Relaxed structures from a DFT study of these cases:
- MoOCl4 adsorbed on a full inhibitor layer of acetylacetone (enol) (bound by Hacac → C5H7O2* + ½ H2; 2.7 per nm²) on bare W(110)
- the reaction [C5H7O2]* + MoOCl4 → Cl* + [C5H7O2]MoOCl3* at a full inhibitor layer of acetylacetone (enol) (bound by Hacac → C5H7O2* + ½ H2; 2.7 per nm²) on bare W(110)
- MoOCl4 adsorbed on a full inhibitor layer of acetylacetone (enol) (bound by Hacac → C5H7O2* + ½ H2; 2.7 per nm²), less one molecule per cell, on bare W(110)
- the reaction MoOCl4 → MoOCl3* + Cl* at a full inhibitor layer of acetylacetone (enol) (bound by Hacac → C5H7O2* + ½ H2; 2.7 per nm²), less one molecule per cell, on bare W(110)

They can include metastable forms and reference structures, such as a clean host or a free molecule. Learned potentials proposed many of the starting structures, and made any amorphous part.

A slab (C20Cl4H28MoO9W84), relaxed in r2SCAN+rVV10 with the first 42 atoms held:
146
Lattice="12.9382 0 0 -5.9863 11.47 0 0 0 27.5" pbc="T T F"
W 3.862 0.273 6
W 11.586 0.819 6
W 6.373 1.365 6
W 1.159 1.912 6
W 8.883 2.458 6
W 3.669 3.004 6
W -1.545 3.55 6
W 6.179 4.096 6
W 0.965 4.643 6
W 8.69 5.189 6
W 3.476 5.735 6
W -1.738 6.281 6
W 5.986 6.827 6
W 0.772 7.374 6
W 8.497 7.92 6
W 3.283 8.466 6
W -1.931 9.012 6
W 5.793 9.558 6
W 0.579 10.104 6
W -4.635 10.651 6
W 3.09 11.197 6
W 0 0 8.235
W 7.724 0.546 8.235
W 2.51 1.092 8.235
W 10.235 1.639 8.235
W 5.021 2.185 8.235
W -0.193 2.731 8.235
W 7.531 3.277 8.235
W 2.317 3.823 8.235
W 10.042 4.37 8.235
W 4.828 4.916 8.235
W -0.386 5.462 8.235
W 7.338 6.008 8.235
W 2.124 6.554 8.235
W -3.09 7.101 8.235
W 4.635 7.647 8.235
W -0.579 8.193 8.235
W 7.145 8.739 8.235
W 1.931 9.285 8.235
W -3.283 9.832 8.235
W 4.441 10.378 8.235
W -0.772 10.924 8.235
W 11.601 0.823 10.45
W 8.667 5.189 10.444
W 0.756 7.376 10.429
W -1.922 8.997 10.448
W 5.782 9.561 10.442
W 3.84 0.277 10.467
W 6.366 1.344 10.521
W 1.152 1.894 10.503
W 8.861 2.451 10.466
W 3.656 3.007 10.466
W -1.541 3.525 10.493
W 6.164 4.062 10.494
W 0.947 4.642 10.462
W 3.476 5.714 10.51
W -1.751 6.257 10.457
W 5.98 6.818 10.469
W 8.515 7.921 10.492
W 3.268 8.442 10.459
W 0.598 10.115 10.486
W -4.638 10.63 10.521
W 3.101 11.187 10.452
W 4.436 10.302 12.534
W 2.503 1.041 12.618
W 7.563 3.254 12.637
W -0.383 5.475 12.605
W 7.356 5.963 12.599
W 2.06 6.565 12.646
W -0.572 8.149 12.563
W 7.863 0.51 12.711
W 10.214 1.593 12.661
W -0.136 2.773 12.732
W 2.272 3.794 12.719
W 9.976 4.351 12.655
W 4.913 4.95 12.717
W -3.09 7.087 12.672
W 4.665 7.62 12.679
W 7.042 8.686 12.655
W 1.893 9.273 12.678
W -3.169 9.79 12.73
W -0.823 10.887 12.653
W 4.965 2.105 12.817
W 6.891 11.382 12.847
O 11.953 1.5 14.133
O 4.097 3.718 14.134
O 7.483 1.897 14.235
O -0.66 4.203 14.238
O -3.689 11.157 14.239
O 4.523 6.375 14.327
O -3.568 8.413 14.286
O 1.468 10.641 14.299
C 2.345 5.309 14.628
C 3.148 6.544 14.644
C 6.138 1.889 14.709
C -2.018 4.289 14.675
C 7.999 8.397 14.661
C 0.092 10.697 14.666
C 5.498 0.563 14.76
C 10.672 1.663 14.76
C 10.227 3.031 14.819
C 2.824 3.924 14.779
C 7.391 9.691 14.846
C -5.007 11.044 14.784
H 1.417 5.415 15.187
H 7.882 6.303 15.18
H 4.582 0.558 15.347
H 9.281 3.118 15.345
H -1.975 6.347 15.327
H -0.034 8.664 15.364
H 6.477 9.636 15.428
H 4.596 11.132 15.496
C 7.642 7.288 15.612
H 3.414 8.446 15.61
H 6.284 3.79 15.709
C -2.171 5.345 15.722
C -0.29 9.676 15.702
C 10.302 0.673 15.813
H 0.862 1.472 15.79
H 6.575 7.302 15.833
C 2.973 7.467 15.818
H 9.219 0.688 15.941
C 6.071 2.744 15.945
H -1.364 9.702 15.891
C 0.823 0.411 16.016
H 2.929 2.194 16.033
H 1.916 7.602 16.046
C 2.66 3.249 16.092
H 9.78 5.321 16.176
H 5.098 2.688 16.422
H 1.623 3.332 16.42
H 12.81 0.208 16.502
H -1.407 5.167 16.486
H 8.21 7.376 16.546
H 0.24 9.862 16.644
H 1.617 0.166 16.73
H 6.822 2.39 16.66
H 3.456 7.04 16.704
H 10.768 0.912 16.774
H 3.274 3.739 16.856
Cl -0.589 2.854 17.95
Cl 0.487 5.844 18.213
Cl 9.367 3.822 18.529
Cl -2.513 6.859 18.767
Mo -1.48 4.784 18.96
O -1.245 4.566 20.575

A slab (C20Cl4H28MoO9W84), relaxed in r2SCAN+rVV10 with the first 42 atoms held:
146
Lattice="12.9382 0 0 -5.9863 11.47 0 0 0 27.5" pbc="T T F"
W 3.862 0.273 6
W 11.586 0.819 6
W 6.373 1.365 6
W 1.159 1.912 6
W 8.883 2.458 6
W 3.669 3.004 6
W -1.545 3.55 6
W 6.179 4.096 6
W 0.965 4.643 6
W 8.69 5.189 6
W 3.476 5.735 6
W -1.738 6.281 6
W 5.986 6.827 6
W 0.772 7.374 6
W 8.497 7.92 6
W 3.283 8.466 6
W -1.931 9.012 6
W 5.793 9.558 6
W 0.579 10.104 6
W -4.635 10.651 6
W 3.09 11.197 6
W 0 0 8.235
W 7.724 0.546 8.235
W 2.51 1.092 8.235
W 10.235 1.639 8.235
W 5.021 2.185 8.235
W -0.193 2.731 8.235
W 7.531 3.277 8.235
W 2.317 3.823 8.235
W 10.042 4.37 8.235
W 4.828 4.916 8.235
W -0.386 5.462 8.235
W 7.338 6.008 8.235
W 2.124 6.554 8.235
W -3.09 7.101 8.235
W 4.635 7.647 8.235
W -0.579 8.193 8.235
W 7.145 8.739 8.235
W 1.931 9.285 8.235
W -3.283 9.832 8.235
W 4.441 10.378 8.235
W -0.772 10.924 8.235
W 8.667 5.189 10.444
W 0.756 7.376 10.429
W -1.921 8.996 10.448
W 5.782 9.561 10.44
W 3.84 0.276 10.468
W 11.6 0.823 10.451
W 6.365 1.344 10.521
W 1.152 1.894 10.502
W 8.86 2.451 10.466
W 3.656 3.007 10.465
W -1.541 3.526 10.493
W 6.163 4.061 10.494
W 0.947 4.642 10.462
W 3.477 5.713 10.51
W -1.751 6.257 10.458
W 5.98 6.818 10.469
W 8.515 7.921 10.492
W 3.268 8.441 10.459
W 0.598 10.115 10.486
W -4.639 10.629 10.521
W 3.1 11.187 10.452
W 4.435 10.303 12.533
W 2.502 1.042 12.616
W 7.562 3.255 12.636
W -0.381 5.476 12.605
W 7.356 5.964 12.599
W 2.058 6.566 12.648
W -0.572 8.149 12.563
W 7.862 0.511 12.712
W 10.212 1.594 12.662
W -0.136 2.772 12.734
W 2.272 3.794 12.718
W 9.975 4.351 12.656
W 4.912 4.95 12.718
W -3.089 7.086 12.671
W 4.665 7.621 12.677
W 7.041 8.686 12.654
W 1.894 9.273 12.679
W -3.169 9.788 12.732
W -0.825 10.886 12.654
W 4.962 2.104 12.82
W 6.89 11.382 12.847
O 11.952 1.501 14.135
O 4.094 3.718 14.134
O 7.475 1.897 14.234
O -0.668 4.202 14.235
O -3.704 11.154 14.233
O 4.516 6.376 14.325
O -3.566 8.411 14.288
O 1.466 10.641 14.299
C 2.342 5.306 14.633
C 3.141 6.543 14.646
C 6.132 1.887 14.711
C -2.026 4.287 14.674
C 7.999 8.388 14.659
C 0.091 10.695 14.669
C 5.497 0.559 14.768
C 10.67 1.661 14.761
C 10.221 3.028 14.817
C 2.82 3.922 14.779
C 7.386 9.68 14.845
C -5.017 11.034 14.791
H 1.412 5.412 15.191
H 7.89 6.294 15.18
H 9.275 3.112 15.343
H -1.974 6.342 15.334
H 4.581 0.553 15.355
H -0.034 8.659 15.355
H 6.469 9.622 15.423
H 4.593 11.13 15.496
C 7.646 7.278 15.61
H 3.403 8.447 15.608
H 6.273 3.791 15.708
C -2.175 5.34 15.725
C -0.29 9.668 15.699
C 10.3 0.671 15.813
H 0.853 1.458 15.804
H 6.579 7.289 15.831
C 2.969 7.466 15.82
H 9.217 0.686 15.941
C 6.066 2.744 15.946
H -1.363 9.693 15.891
C 0.816 0.396 16.025
H 2.921 2.184 16.021
C 2.653 3.239 16.087
H 1.913 7.594 16.057
H 9.776 5.318 16.178
H 5.096 2.684 16.429
H 1.616 3.321 16.414
H 12.805 0.19 16.512
H -1.413 5.156 16.49
H 8.213 7.371 16.545
H 0.242 9.848 16.642
H 1.612 0.15 16.737
H 6.822 2.396 16.658
H 3.462 7.043 16.704
H 10.766 0.909 16.774
H 3.266 3.723 16.855
Cl -0.586 2.842 17.947
Cl 0.469 5.839 18.222
Cl 9.361 3.788 18.512
Cl -2.542 6.833 18.773
Mo -1.494 4.764 18.958
O -1.265 4.539 20.573

A slab (C20Cl4H28MoO9W84, net moment 0.9 μB), relaxed in r2SCAN+rVV10 with the first 42 atoms held:
146
Lattice="12.9382 0 0 -5.9863 11.47 0 0 0 27.5" pbc="T T F"
W 3.862 0.273 6
W 11.586 0.819 6
W 6.373 1.365 6
W 1.159 1.912 6
W 8.883 2.458 6
W 3.669 3.004 6
W -1.545 3.55 6
W 6.179 4.096 6
W 0.965 4.643 6
W 8.69 5.189 6
W 3.476 5.735 6
W -1.738 6.281 6
W 5.986 6.827 6
W 0.772 7.374 6
W 8.497 7.92 6
W 3.283 8.466 6
W -1.931 9.012 6
W 5.793 9.558 6
W 0.579 10.104 6
W -4.635 10.651 6
W 3.09 11.197 6
W 0 0 8.235
W 7.724 0.546 8.235
W 2.51 1.092 8.235
W 10.235 1.639 8.235
W 5.021 2.185 8.235
W -0.193 2.731 8.235
W 7.531 3.277 8.235
W 2.317 3.823 8.235
W 10.042 4.37 8.235
W 4.828 4.916 8.235
W -0.386 5.462 8.235
W 7.338 6.008 8.235
W 2.124 6.554 8.235
W -3.09 7.101 8.235
W 4.635 7.647 8.235
W -0.579 8.193 8.235
W 7.145 8.739 8.235
W 1.931 9.285 8.235
W -3.283 9.832 8.235
W 4.441 10.378 8.235
W -0.772 10.924 8.235
W 11.601 0.822 10.448
W 8.668 5.189 10.446
W 0.756 7.376 10.429
W -1.922 8.996 10.448
W 5.783 9.562 10.442
W 3.84 0.276 10.469
W 6.365 1.343 10.523
W 1.152 1.893 10.502
W 8.86 2.45 10.466
W 3.656 3.006 10.465
W -1.541 3.523 10.491
W 6.164 4.061 10.496
W 0.948 4.641 10.461
W 3.476 5.713 10.511
W -1.751 6.256 10.456
W 5.981 6.817 10.47
W 8.514 7.919 10.492
W 3.268 8.44 10.46
W 0.597 10.115 10.487
W -4.638 10.629 10.52
W 3.1 11.186 10.453
W 4.434 10.303 12.534
W 2.498 1.042 12.618
W 7.564 3.254 12.635
W -0.382 5.479 12.598
W 7.355 5.962 12.604
W 2.055 6.563 12.649
W -0.572 8.15 12.564
W 7.861 0.509 12.714
W 10.213 1.589 12.663
W -0.139 2.77 12.733
W 2.271 3.795 12.72
W 9.974 4.345 12.654
W 4.91 4.95 12.72
W -3.087 7.084 12.671
W 4.666 7.624 12.675
W 7.038 8.685 12.652
W 1.892 9.27 12.68
W -3.174 9.791 12.73
W -0.828 10.885 12.655
W 4.958 2.104 12.825
W 6.887 11.383 12.853
O 11.944 1.5 14.132
O 4.087 3.717 14.133
O 7.463 1.894 14.228
O -0.687 4.198 14.213
O -3.715 11.152 14.231
O 4.501 6.376 14.319
O -3.577 8.409 14.279
O 1.46 10.637 14.297
C 2.331 5.301 14.638
C 6.122 1.881 14.718
C -2.038 4.282 14.678
C 3.126 6.539 14.652
C 7.993 8.385 14.664
C 0.087 10.689 14.673
C 5.492 0.552 14.775
C 10.665 1.662 14.767
C 10.221 3.026 14.846
C 2.813 3.918 14.783
C -5.026 11.028 14.797
C 7.383 9.673 14.861
H 7.869 6.278 15.14
H 1.402 5.404 15.198
H -2.043 6.363 15.269
H -0.039 8.648 15.347
H 4.576 0.543 15.361
H 9.279 3.112 15.382
H 6.467 9.613 15.44
H 4.588 11.121 15.477
C 7.64 7.257 15.593
H 3.385 8.444 15.612
H 6.27 3.785 15.714
C -2.186 5.366 15.696
C -0.292 9.656 15.697
C 10.296 0.659 15.808
H 0.84 1.458 15.803
H 6.576 7.274 15.828
C 2.958 7.46 15.826
H 9.214 0.673 15.94
H -1.364 9.682 15.896
C 0.811 0.397 16.028
H 2.92 2.181 16.025
C 6.065 2.738 15.953
C 2.65 3.235 16.091
H 1.904 7.58 16.073
H 9.785 5.318 16.19
H 5.1 2.677 16.444
H 1.614 3.317 16.424
H -1.387 5.243 16.434
H 12.804 0.189 16.523
H 8.221 7.319 16.522
H 0.244 9.829 16.639
H 1.612 0.158 16.737
H 6.827 2.392 16.66
H 3.459 7.039 16.706
H 10.765 0.888 16.77
H 3.265 3.721 16.857
Cl -0.648 2.882 17.843
Cl 0.431 5.881 18.154
Cl 9.283 3.837 18.421
Cl -2.594 6.889 18.687
Mo -1.551 4.803 18.907
O -1.33 4.57 20.522

A slab (C20Cl4H28MoO9W84), relaxed in r2SCAN+rVV10 with the first 42 atoms held:
146
Lattice="12.9382 0 0 -5.9863 11.47 0 0 0 27.5" pbc="T T F"
W 3.862 0.273 6
W 11.586 0.819 6
W 6.373 1.365 6
W 1.159 1.912 6
W 8.883 2.458 6
W 3.669 3.004 6
W -1.545 3.55 6
W 6.179 4.096 6
W 0.965 4.643 6
W 8.69 5.189 6
W 3.476 5.735 6
W -1.738 6.281 6
W 5.986 6.827 6
W 0.772 7.374 6
W 8.497 7.92 6
W 3.283 8.466 6
W -1.931 9.012 6
W 5.793 9.558 6
W 0.579 10.104 6
W -4.635 10.651 6
W 3.09 11.197 6
W 0 0 8.235
W 7.724 0.546 8.235
W 2.51 1.092 8.235
W 10.235 1.639 8.235
W 5.021 2.185 8.235
W -0.193 2.731 8.235
W 7.531 3.277 8.235
W 2.317 3.823 8.235
W 10.042 4.37 8.235
W 4.828 4.916 8.235
W -0.386 5.462 8.235
W 7.338 6.008 8.235
W 2.124 6.554 8.235
W -3.09 7.101 8.235
W 4.635 7.647 8.235
W -0.579 8.193 8.235
W 7.145 8.739 8.235
W 1.931 9.285 8.235
W -3.283 9.832 8.235
W 4.441 10.378 8.235
W -0.772 10.924 8.235
W 11.588 0.822 10.433
W 0.959 4.661 10.443
W 3.849 0.283 10.466
W 6.369 1.34 10.529
W 1.158 1.914 10.495
W 8.88 2.459 10.475
W 3.658 3.01 10.461
W -1.556 3.534 10.477
W 6.159 4.062 10.469
W 8.688 5.188 10.454
W 3.472 5.724 10.5
W -1.748 6.26 10.468
W 5.986 6.838 10.464
W 0.742 7.368 10.452
W 8.512 7.927 10.469
W 3.26 8.457 10.452
W -1.914 8.995 10.475
W 5.78 9.559 10.458
W 0.581 10.099 10.504
W -4.63 10.627 10.501
W 3.098 11.203 10.468
W 7.327 5.96 12.547
W 2.541 1.059 12.626
W -0.126 2.769 12.621
W 7.544 3.264 12.596
W -0.424 5.397 12.624
W 2.107 6.578 12.631
W -3.131 7.056 12.64
W 4.402 10.286 12.55
W 7.847 0.548 12.696
W 2.261 3.836 12.742
W 9.952 4.341 12.739
W 4.9 4.928 12.663
W 4.64 7.611 12.707
W -0.598 8.131 12.692
W 7.054 8.722 12.696
W 1.86 9.255 12.652
W -3.228 9.847 12.678
W -0.817 10.842 12.712
W 10.273 1.617 12.762
W 4.942 2.096 12.817
W 6.913 11.431 12.755
O 12.044 1.453 13.865
O -3.97 8.488 14.032
O 4.065 3.746 14.112
O 7.305 1.946 14.17
O 1.354 10.693 14.212
O 4.798 6.323 14.334
O -3.6 11.204 14.289
C 2.506 5.501 14.583
C 3.462 6.629 14.613
C 5.375 0.608 14.715
C 6.004 1.925 14.718
O 9.498 4.2 14.709
C 7.74 8.59 14.733
C 0.022 10.746 14.746
H 4.684 10.677 14.669
C -4.949 11.228 14.727
C 9.841 1.239 14.85
C 2.835 4.071 14.796
C 7.292 9.957 14.833
Cl -1.514 7.564 15.028
Cl -0.5 4.571 15.081
H 1.622 5.743 15.162
H 4.461 0.575 15.305
H 7.75 6.559 15.368
H 6.394 10.022 15.435
C 4.083 11.316 15.358
H 1.019 1.751 15.512
H 3.129 10.806 15.506
H 4.086 8.428 15.584
H 6.092 3.819 15.731
C 3.368 7.619 15.745
C 0.833 0.733 15.848
C 9.38 3.518 15.788
C 7.537 7.553 15.783
H 2.37 8.048 15.81
C 9.58 2.132 15.871
C 5.95 2.759 15.96
H 0.415 9.058 16.016
H 6.5 7.556 16.119
C -0.047 10.041 16.066
H -0.191 0.701 16.215
H 2.937 2.44 16.182
C 2.704 3.504 16.167
H 4.63 11.293 16.309
H -1.075 9.921 16.405
H 5.002 2.639 16.472
H 1.683 3.635 16.527
H 6.744 2.43 16.639
H 8.204 7.715 16.638
H 1.508 0.495 16.678
H 3.59 7.131 16.7
H 0.495 10.638 16.81
H 9.523 1.747 16.89
H 3.369 4.028 16.863
H 7.868 4.486 16.898
Mo -0.687 6.171 16.859
C 8.942 4.293 16.984
H 9.424 5.27 17.028
O 0.825 6.787 17.156
H 9.133 3.761 17.912
Cl -2.253 7.318 18.166
Cl -0.862 4.319 18.275

A slab (C20Cl4H28MoO9W84, net moment 0.8 μB), relaxed in r2SCAN+rVV10 with the first 42 atoms held:
146
Lattice="12.9382 0 0 -5.9863 11.47 0 0 0 27.5" pbc="T T F"
W 3.862 0.273 6
W 11.586 0.819 6
W 6.373 1.365 6
W 1.159 1.912 6
W 8.883 2.458 6
W 3.669 3.004 6
W -1.545 3.55 6
W 6.179 4.096 6
W 0.965 4.643 6
W 8.69 5.189 6
W 3.476 5.735 6
W -1.738 6.281 6
W 5.986 6.827 6
W 0.772 7.374 6
W 8.497 7.92 6
W 3.283 8.466 6
W -1.931 9.012 6
W 5.793 9.558 6
W 0.579 10.104 6
W -4.635 10.651 6
W 3.09 11.197 6
W 0 0 8.235
W 7.724 0.546 8.235
W 2.51 1.092 8.235
W 10.235 1.639 8.235
W 5.021 2.185 8.235
W -0.193 2.731 8.235
W 7.531 3.277 8.235
W 2.317 3.823 8.235
W 10.042 4.37 8.235
W 4.828 4.916 8.235
W -0.386 5.462 8.235
W 7.338 6.008 8.235
W 2.124 6.554 8.235
W -3.09 7.101 8.235
W 4.635 7.647 8.235
W -0.579 8.193 8.235
W 7.145 8.739 8.235
W 1.931 9.285 8.235
W -3.283 9.832 8.235
W 4.441 10.378 8.235
W -0.772 10.924 8.235
W 11.588 0.821 10.433
W 0.959 4.662 10.444
W 3.85 0.283 10.468
W 6.369 1.34 10.53
W 1.158 1.913 10.494
W 8.88 2.459 10.475
W 3.657 3.011 10.462
W -1.556 3.535 10.476
W 6.158 4.062 10.469
W 8.687 5.188 10.453
W 3.471 5.724 10.5
W -1.748 6.259 10.468
W 5.986 6.838 10.463
W 0.743 7.368 10.453
W 8.512 7.927 10.468
W 3.26 8.457 10.452
W -1.913 8.997 10.475
W 5.78 9.559 10.458
W 0.581 10.099 10.506
W -4.629 10.626 10.502
W 3.098 11.203 10.468
W 7.324 5.959 12.545
W 2.542 1.059 12.625
W -0.123 2.768 12.617
W 7.545 3.265 12.598
W -0.426 5.396 12.629
W 2.108 6.58 12.633
W -3.133 7.058 12.633
W 4.402 10.287 12.551
W 7.848 0.552 12.695
W 2.257 3.838 12.747
W 9.955 4.344 12.737
W 4.898 4.93 12.663
W 4.639 7.612 12.708
W -0.598 8.128 12.689
W 7.055 8.72 12.696
W 1.86 9.258 12.653
W -3.225 9.847 12.679
W -0.815 10.844 12.719
W 10.276 1.619 12.763
W 4.942 2.1 12.815
W 6.916 11.432 12.755
O 12.05 1.457 13.868
O -3.968 8.485 14.031
O 4.065 3.747 14.115
O 7.319 1.951 14.177
O 1.356 10.7 14.213
O 4.799 6.325 14.336
O -3.595 11.202 14.291
C 2.507 5.503 14.587
C 3.463 6.632 14.614
C 5.379 0.622 14.714
C 6.013 1.938 14.714
O 9.507 4.207 14.708
C 7.741 8.589 14.733
H 4.687 10.683 14.672
C -4.945 11.227 14.724
C 2.835 4.073 14.798
C 7.294 9.957 14.829
C 0.026 10.76 14.751
C 9.847 1.245 14.851
Cl -0.506 4.624 15.12
Cl -1.512 7.592 15.07
H 1.626 5.746 15.169
H 4.467 0.591 15.306
H 7.756 6.56 15.373
H 6.396 10.023 15.433
C 4.086 11.322 15.361
H 1.028 1.747 15.517
H 3.131 10.814 15.506
H 4.086 8.432 15.585
H 6.102 3.834 15.724
C 3.369 7.623 15.746
C 0.841 0.728 15.85
C 9.392 3.526 15.787
C 7.537 7.554 15.785
H 2.372 8.053 15.809
C 9.588 2.141 15.872
C 5.958 2.774 15.955
H 0.431 9.086 16.034
H 6.498 7.554 16.114
C -0.032 10.069 16.079
H -0.182 0.695 16.221
H 2.942 2.442 16.184
C 2.706 3.505 16.17
H 4.631 11.299 16.313
H -1.057 9.954 16.428
H 5.009 2.658 16.466
H 1.684 3.631 16.527
H 6.751 2.445 16.634
H 8.197 7.721 16.644
H 1.521 0.482 16.673
H 3.591 7.134 16.702
H 0.518 10.674 16.811
H 9.526 1.755 16.891
H 3.369 4.03 16.868
H 7.888 4.497 16.909
Mo -0.69 6.213 16.906
C 8.963 4.307 16.984
H 9.442 5.286 17.014
O 0.825 6.824 17.198
H 9.163 3.782 17.914
Cl -2.228 7.374 18.209
Cl -0.841 4.362 18.303

A slab (C20Cl4H28MoO9W84), relaxed in r2SCAN+rVV10 with the first 42 atoms held:
146
Lattice="12.9382 0 0 -5.9863 11.47 0 0 0 27.5" pbc="T T F"
W 3.862 0.273 6
W 11.586 0.819 6
W 6.373 1.365 6
W 1.159 1.912 6
W 8.883 2.458 6
W 3.669 3.004 6
W -1.545 3.55 6
W 6.179 4.096 6
W 0.965 4.643 6
W 8.69 5.189 6
W 3.476 5.735 6
W -1.738 6.281 6
W 5.986 6.827 6
W 0.772 7.374 6
W 8.497 7.92 6
W 3.283 8.466 6
W -1.931 9.012 6
W 5.793 9.558 6
W 0.579 10.104 6
W -4.635 10.651 6
W 3.09 11.197 6
W 0 0 8.235
W 7.724 0.546 8.235
W 2.51 1.092 8.235
W 10.235 1.639 8.235
W 5.021 2.185 8.235
W -0.193 2.731 8.235
W 7.531 3.277 8.235
W 2.317 3.823 8.235
W 10.042 4.37 8.235
W 4.828 4.916 8.235
W -0.386 5.462 8.235
W 7.338 6.008 8.235
W 2.124 6.554 8.235
W -3.09 7.101 8.235
W 4.635 7.647 8.235
W -0.579 8.193 8.235
W 7.145 8.739 8.235
W 1.931 9.285 8.235
W -3.283 9.832 8.235
W 4.441 10.378 8.235
W -0.772 10.924 8.235
W 11.596 0.838 10.442
W 0.75 7.364 10.439
W -1.922 8.995 10.448
W 3.104 11.179 10.443
W 3.844 0.284 10.461
W 6.367 1.354 10.501
W 1.161 1.906 10.478
W 8.86 2.475 10.459
W 3.652 2.998 10.481
W -1.54 3.552 10.518
W 6.156 4.077 10.462
W 0.944 4.632 10.472
W 8.673 5.192 10.467
W 3.472 5.711 10.502
W -1.762 6.258 10.528
W 5.976 6.848 10.466
W 8.495 7.913 10.481
W 3.271 8.449 10.453
W 5.787 9.564 10.456
W 0.595 10.114 10.479
W -4.633 10.628 10.474
W 4.423 10.279 12.539
W 10.193 1.592 12.606
W 7.515 3.202 12.626
W 7.332 5.933 12.576
W 2.096 6.568 12.607
W -0.538 8.221 12.565
W -3.237 9.773 12.618
W 7.856 0.502 12.672
W 2.506 0.996 12.671
W -0.137 2.746 12.702
W 2.289 3.744 12.727
W 4.91 4.975 12.688
W -3.068 7.137 12.699
W 4.682 7.644 12.671
W 1.898 9.269 12.679
W -0.794 10.909 12.665
W 6.96 11.419 12.706
W 4.991 2.139 12.769
W 10.022 4.298 12.822
W -0.381 5.406 12.754
W 7.125 8.741 12.786
O 12.088 1.364 14.112
O 4.125 3.745 14.124
O 7.63 1.912 14.259
O 4.529 6.4 14.334
O 1.491 10.703 14.298
O -3.377 11.066 14.316
O -0.415 3.992 14.377
Cl 8.761 5.784 14.525
C 5.533 0.725 14.648
C 10.763 1.436 14.639
C 2.351 5.334 14.574
C 3.15 6.574 14.61
Cl -1.201 7.109 14.57
C 6.279 1.999 14.651
C 10.328 2.828 14.656
C 7.265 10.228 14.662
C 0.117 10.816 14.668
C -4.692 11.305 14.696
C -1.773 4.034 14.795
C 2.863 3.962 14.789
C 7.539 8.773 14.932
H 1.427 5.429 15.141
H 9.406 2.926 15.223
H 6.369 10.541 15.186
H 4.645 0.755 15.277
O -4.092 8.534 15.45
H 4.473 10.92 15.435
H 1.292 1.834 15.494
H 6.451 3.911 15.64
H 3.266 8.508 15.567
H 5.498 8.49 15.571
C 10.381 0.5 15.739
C 1.2 0.807 15.837
H 6.505 7.083 15.85
C 2.92 7.492 15.781
H 0.163 8.998 15.792
C 6.2 2.872 15.874
C 6.496 8.172 15.87
C -0.221 10.012 15.882
H 9.329 0.671 15.971
H 1.855 7.543 16.011
H -1.301 9.952 16.016
C 2.84 3.486 16.205
C -1.831 4.572 16.21
H 3.182 2.458 16.304
H 5.217 2.854 16.329
H 0.26 0.707 16.372
H -1.257 5.482 16.354
H 2.006 0.574 16.54
H 6.923 2.5 16.608
H 1.826 3.551 16.6
H 10.091 4.751 16.557
H 10.971 0.654 16.65
H 3.448 7.119 16.667
H 3.48 4.133 16.818
H 0.216 10.47 16.778
H -1.394 3.802 16.858
H 6.551 8.52 16.934
Mo -4.251 8.258 17.347
Cl -2.036 7.949 17.857
Cl 8.054 6.158 18.128
O -4.635 9.665 18.168
